Relaxed point defects in AlTaO4 (C2/m)

Each is one defect in a periodic cell, named by the atoms that it adds and removes. Nearby atoms may have rearranged, and its site needn't be the most stable one. Unless it was free, the lattice is the bulk crystal's, which may come from another functional.

One interstitial Fe atom (Al16FeO64Ta16, charge +2, atomic moments summing to 3.9 μB), loosely relaxed in r2SCAN:
97
Lattice="1.9632 7.5566 -6.1511 1.9632 -7.5566 -6.1511 -10.1684 0 -6.1535" pbc="T T T"
Al -4.452 0.013 -16.495
O -6.256 0.04 -16.193
O -4.293 0.017 -14.476
Al -3.957 -1.887 -14.278
Al -3.938 1.896 -14.282
O -5.897 -1.88 -14.13
O -5.834 1.897 -14.064
O 0.152 0.019 -14.024
Ta -6.395 -3.78 -13.944
Ta -6.401 0.003 -13.947
Ta -6.397 3.777 -13.935
O -3.766 -1.917 -12.48
O 2.289 0.002 -12.463
O -3.575 2.22 -12.431
O -0.703 2.219 -12.179
O -6.536 -3.78 -12.14
O -0.513 -1.916 -12.13
O -6.568 0.001 -12.147
O -6.534 3.776 -12.13
Ta -3.945 -5.662 -10.69
Ta -3.945 -1.9 -10.689
Ta 2.122 0.003 -10.663
O -4.431 0.017 -10.586
Ta -3.976 1.888 -10.601
Ta -3.975 5.664 -10.601
O -4.426 -3.781 -10.479
O 1.617 -1.88 -10.48
O 1.555 1.898 -10.546
O -4.485 3.776 -10.388
Al -6.401 -3.781 -10.34
Al -0.322 -1.886 -10.332
Al -6.415 -0.018 -10.344
Al -0.342 1.897 -10.328
Al -6.424 3.776 -10.319
O -6.005 -5.681 -10.116
O -8.224 -3.78 -10.056
O 0.047 -3.78 -10.099
O -6.004 -1.881 -10.116
O 0.014 0.017 -10.134
O -6.037 1.864 -10.098
O -8.226 3.777 -10.058
O 0.01 3.777 -10.065
O -6.037 5.688 -10.098
O -2.152 -5.688 -10.034
O -2.152 -1.872 -10.034
O -8.219 -0.044 -10.042
O -2.168 1.883 -10.039
O -2.168 5.673 -10.038
O -4.075 -5.676 -8.421
O -0.206 -5.691 -8.361
O -6.253 -3.78 -8.394
O 1.984 -3.78 -8.401
O -4.074 -1.886 -8.42
O -0.206 -1.868 -8.361
O 1.977 0.041 -8.417
O -4.09 1.868 -8.425
O -6.29 3.776 -8.36
O 1.982 3.777 -8.402
O -4.09 5.684 -8.425
O -6.257 -0.021 -8.325
O -0.238 1.877 -8.343
O -0.238 5.677 -8.343
O -1.757 -3.78 -8.07
Al 0.182 -3.78 -8.14
Al -5.901 -1.9 -8.131
Al 0.173 0.014 -8.115
Al -5.92 1.883 -8.127
Al 0.158 3.777 -8.118
O -7.86 1.876 -7.979
O -1.817 3.777 -7.98
Ta -2.267 -5.668 -7.858
O -7.798 -1.901 -7.912
Ta -2.267 -1.891 -7.858
O -1.811 -0.021 -7.873
Ta -8.364 -0.006 -7.796
Ta -2.298 1.896 -7.77
Ta -2.298 5.659 -7.769
O 0.292 -3.78 -6.329
O -5.539 -2.223 -6.28
O 0.326 -0.005 -6.313
O -5.729 1.913 -6.329
O 0.293 3.777 -6.319
Fe -4.102 -3.78 -6.154
O -2.667 -2.224 -6.028
O -8.532 -0.006 -5.996
O -2.477 1.913 -5.979
Ta 0.155 -3.78 -4.523
Ta 0.159 -0.007 -4.513
Ta 0.153 3.776 -4.515
O -0.408 -1.901 -4.395
O -6.395 -0.022 -4.435
O -0.346 1.877 -4.329
Al -2.305 -1.9 -4.177
Al -2.286 1.883 -4.181
O -1.949 -0.02 -3.983
O 0.014 -0.044 -2.266
Al -1.791 -0.016 -1.964

One interstitial Fe atom (Al16FeO64Ta16, charge +4, atomic moments summing to 3.8 μB), loosely relaxed in r2SCAN:
97
Lattice="1.9632 7.5566 -6.1511 1.9632 -7.5566 -6.1511 -10.1684 0 -6.1535" pbc="T T T"
Al -4.432 -0.024 -16.497
O -6.247 0.001 -16.228
O -4.324 -0.005 -14.528
Al -3.952 -1.896 -14.318
Al -3.985 1.86 -14.3
O -5.918 1.894 -14.163
O -5.891 -1.896 -14.146
O 0.188 -0.064 -14.093
Ta -6.352 -3.786 -13.919
Ta -6.386 -0.017 -13.943
Ta -6.377 3.771 -13.905
O -3.79 -1.901 -12.509
O 2.255 0.014 -12.451
O -3.786 1.896 -12.498
O -0.447 1.989 -12.186
O -6.463 -3.786 -12.121
O -0.505 -1.931 -12.146
O -6.531 -0.003 -12.148
O -6.561 3.77 -12.132
Ta -3.993 -5.685 -10.735
Ta -3.992 -1.887 -10.735
Ta -3.949 1.883 -10.699
Ta -3.949 5.658 -10.699
Ta 2.146 -0.02 -10.643
O 1.619 -1.9 -10.461
O -4.43 -0.007 -10.502
O 1.588 1.908 -10.453
O -4.424 3.771 -10.494
O -4.391 -3.786 -10.436
Al -0.306 -1.924 -10.355
O -0.101 3.771 -10.386
Al -6.326 -3.786 -10.325
Al -6.395 0.008 -10.346
Al -0.342 1.74 -10.257
Al -6.381 3.77 -10.318
O -8.154 -3.786 -10.153
O -6.007 -5.671 -10.132
O 0.021 -3.786 -10.054
O -6.007 -1.901 -10.132
O -8.21 -0.017 -10.077
O 0.021 -0.044 -10.083
O -2.14 1.846 -10.074
O -6.012 1.883 -10.125
O -6.012 5.658 -10.125
O -2.14 5.698 -10.074
O -2.161 -5.664 -10.035
O -2.16 -1.907 -10.035
O -8.199 3.771 -10.022
O 1.951 3.771 -8.474
O -4.118 -5.778 -8.404
O -6.294 -3.786 -8.362
O -4.118 -1.793 -8.404
O -6.287 -0.01 -8.377
O 1.985 -0.015 -8.413
O -4.088 1.895 -8.415
O -0.186 1.926 -8.373
O -6.263 3.771 -8.362
O -4.088 5.647 -8.415
O -0.186 5.617 -8.373
O -0.258 -5.633 -8.342
O 1.984 -3.786 -8.319
O -0.258 -1.938 -8.341
Al -5.915 1.882 -8.167
Al 0.207 -3.786 -8.129
Al -5.948 -1.875 -8.149
Al 0.211 -0.005 -8.086
Ta -2.325 -5.838 -8.026
O -7.881 -1.91 -8.011
Ta -2.325 -1.733 -8.026
O -7.854 1.881 -7.994
O -1.738 3.771 -7.993
Al 0.181 3.771 -7.957
O -2.081 -3.786 -7.862
O -1.775 0.05 -7.942
Ta -8.349 0.003 -7.792
Ta -2.331 1.937 -7.796
Ta -2.331 5.605 -7.796
O -5.753 1.886 -6.358
O -0.076 -3.786 -6.284
O -5.749 -1.911 -6.347
O 0.292 -0.028 -6.3
O 0.381 3.771 -6.232
Fe -2.101 -3.785 -6.025
O -2.41 -2.003 -6.035
O -8.495 -0.014 -5.997
O -2.469 1.917 -5.995
Ta 0.183 0.005 -4.492
Ta 0.252 -3.786 -4.374
O -6.394 -0.008 -4.351
Ta 0.195 3.771 -4.435
O -0.375 -1.922 -4.303
O -0.345 1.885 -4.311
Al -2.27 1.909 -4.204
Al -2.305 -1.755 -4.106
O -1.943 0.03 -3.932
O 0.022 -0.001 -2.262
Al -1.752 -0.009 -1.935

One interstitial Fe atom (Al16FeO64Ta16, charge +1, atomic moments summing to 2.9 μB), loosely relaxed in r2SCAN:
97
Lattice="1.9632 7.5566 -6.1511 1.9632 -7.5566 -6.1511 -10.1684 0 -6.1535" pbc="T T T"
Al -4.429 -0.004 -16.48
O -6.246 0.001 -16.205
O -4.313 0.001 -14.507
Al -3.945 -1.89 -14.288
Al -3.954 1.883 -14.281
O -5.893 -1.89 -14.136
O 0.183 -0.012 -14.101
O -5.899 1.891 -14.137
Ta -6.384 -3.779 -13.941
Ta -6.389 -0.004 -13.937
Ta -6.384 3.778 -13.934
O -3.795 -1.888 -12.479
O -3.79 1.893 -12.47
O 2.278 0.028 -12.45
O -6.519 -3.78 -12.138
O -0.489 -1.894 -12.135
O -6.54 0 -12.136
O -0.472 1.892 -12.117
O -6.543 3.777 -12.139
Ta -3.953 -5.676 -10.684
Ta -3.953 -1.884 -10.684
Ta -3.946 1.886 -10.666
Ta -3.946 5.668 -10.666
Ta 2.136 -0.006 -10.646
O -4.416 -3.78 -10.468
O 1.631 -1.891 -10.479
O -4.448 0.001 -10.478
O -4.434 3.777 -10.474
O 1.614 1.891 -10.439
Al -6.377 -3.78 -10.331
Al -0.322 -1.887 -10.338
Al -6.392 0.001 -10.329
Al -0.337 1.812 -10.269
Al -6.389 3.777 -10.325
O -6.018 -5.666 -10.108
O -2.154 -5.732 -10.061
O -8.2 -3.779 -10.092
O 0.051 -3.78 -10.118
O -6.018 -1.893 -10.108
O -2.154 -1.826 -10.061
O -8.209 -0.003 -10.055
O 0.044 -0.016 -10.087
O -6.022 1.89 -10.105
O -8.209 3.777 -10.053
O -0.003 3.777 -10.094
O -6.022 5.664 -10.105
O -2.151 1.865 -10.049
O -2.151 5.689 -10.049
O -4.095 -5.674 -8.398
O -0.209 -5.663 -8.364
O -6.282 -3.779 -8.355
O 1.98 -3.78 -8.377
O -4.095 -1.885 -8.398
O -0.209 -1.896 -8.364
O -6.276 -0.003 -8.356
O 1.985 -0.008 -8.392
O -4.088 1.885 -8.398
O -6.273 3.777 -8.354
O 1.978 3.777 -8.417
O -4.087 5.669 -8.398
O -0.205 1.885 -8.34
O -0.205 5.669 -8.34
O -1.818 -3.779 -8.198
Al 0.174 -3.779 -8.174
Al -5.917 -1.885 -8.13
Al 0.175 -0.015 -8.1
Al -5.909 1.888 -8.136
Al 0.152 3.777 -8.096
O -7.863 -1.893 -7.986
O -1.78 0.009 -7.95
O -7.857 1.888 -7.985
O -1.787 3.777 -7.971
Ta -2.297 -5.697 -7.879
Ta -2.298 -1.861 -7.879
Ta -8.353 0.002 -7.786
Ta -2.304 1.894 -7.786
Ta -2.304 5.661 -7.786
O 0.114 -3.779 -6.332
O -5.753 -1.895 -6.319
O 0.314 -0.03 -6.299
O -5.759 1.886 -6.328
O 0.332 3.777 -6.31
Fe -1.946 -3.78 -6.116
O -2.435 -1.895 -5.965
O -8.503 -0.003 -5.985
O -2.452 1.891 -5.984
Ta 0.173 0.002 -4.495
Ta 0.175 3.777 -4.508
Ta 0.161 -3.78 -4.432
O -0.349 -1.893 -4.288
O -6.411 -0.003 -4.327
O -0.333 1.888 -4.327
Al -2.285 1.885 -4.187
Al -2.3 -1.814 -4.118
O -1.92 0.013 -3.936
O 0.022 0.005 -2.241
Al -1.789 0.012 -1.949

One interstitial Fe atom (Al16FeO64Ta16, charge +3, atomic moments summing to 2.9 μB), loosely relaxed in r2SCAN:
97
Lattice="1.9632 7.5566 -6.1511 1.9632 -7.5566 -6.1511 -10.1684 0 -6.1535" pbc="T T T"
Al -4.433 -0.02 -16.492
O -6.249 -0.005 -16.222
O -4.324 -0.006 -14.52
Al -3.954 -1.897 -14.306
Al -3.975 1.863 -14.293
O -5.916 1.893 -14.155
O -5.897 -1.897 -14.14
O 0.192 -0.058 -14.116
Ta -6.369 -3.785 -13.923
Ta -6.389 -0.015 -13.942
Ta -6.382 3.771 -13.913
O -3.794 -1.898 -12.498
O 2.258 0.003 -12.459
O -3.791 1.891 -12.489
O -0.445 1.936 -12.17
O -6.483 -3.785 -12.123
O -0.495 -1.919 -12.148
O -6.538 -0.003 -12.146
O -6.566 3.771 -12.135
Ta -3.976 -5.686 -10.715
Ta -3.976 -1.886 -10.715
Ta 2.141 -0.017 -10.65
Ta -3.952 1.883 -10.688
Ta -3.952 5.659 -10.688
O 1.615 -1.899 -10.462
O -4.442 -0.005 -10.494
O 1.615 1.901 -10.453
O -4.435 3.771 -10.49
O -4.398 -3.786 -10.442
Al -0.319 -1.905 -10.351
O -0.069 3.77 -10.373
Al -6.335 -3.786 -10.322
Al -6.396 0.005 -10.341
Al -0.339 1.783 -10.281
Al -6.39 3.771 -10.318
O -6.011 -5.671 -10.12
O -8.163 -3.785 -10.134
O 0.016 -3.786 -10.067
O -6.011 -1.901 -10.12
O -8.212 -0.011 -10.071
O 0.031 -0.024 -10.089
O -6.021 1.885 -10.117
O -2.148 1.852 -10.067
O -6.021 5.657 -10.117
O -2.148 5.69 -10.068
O -2.159 -5.702 -10.044
O -2.159 -1.869 -10.044
O -8.211 3.771 -10.027
O 1.954 3.771 -8.467
O -4.109 -5.753 -8.401
O -0.247 -5.649 -8.35
O -6.293 -3.786 -8.353
O -4.108 -1.818 -8.401
O -6.287 -0.009 -8.369
O 1.984 -0.013 -8.409
O -4.092 1.894 -8.408
O -0.187 1.929 -8.377
O -6.273 3.771 -8.358
O -4.092 5.648 -8.408
O -0.187 5.613 -8.377
O 1.972 -3.786 -8.327
O -0.246 -1.922 -8.35
Al -5.918 1.883 -8.155
Al 0.183 -3.786 -8.146
Al -5.938 -1.877 -8.142
Al 0.199 0.001 -8.102
Ta -2.316 -5.807 -7.965
O -2.008 -3.786 -7.967
O -7.879 -1.907 -8.004
Ta -2.315 -1.764 -7.965
O -1.771 0.044 -7.964
O -7.86 1.882 -7.989
O -1.751 3.771 -7.989
Al 0.174 3.771 -7.982
Ta -8.353 0.001 -7.791
Ta -2.325 1.924 -7.801
Ta -2.324 5.618 -7.801
O -0.041 -3.786 -6.296
O -5.753 -1.906 -6.338
O 0.295 -0.018 -6.307
O -5.758 1.884 -6.346
O 0.367 3.771 -6.245
Fe -2.064 -3.786 -6.078
O -2.408 -1.952 -6.02
O -8.501 -0.013 -5.995
O -2.459 1.905 -5.997
Ta 0.177 0.002 -4.499
Ta 0.233 -3.786 -4.394
Ta 0.178 3.771 -4.447
O -0.348 -1.916 -4.302
O -6.405 -0.01 -4.343
O -0.349 1.884 -4.311
Al -2.282 1.891 -4.2
Al -2.302 -1.798 -4.13
O -1.933 0.01 -3.939
O 0.02 -0.002 -2.258
Al -1.764 -0.016 -1.951
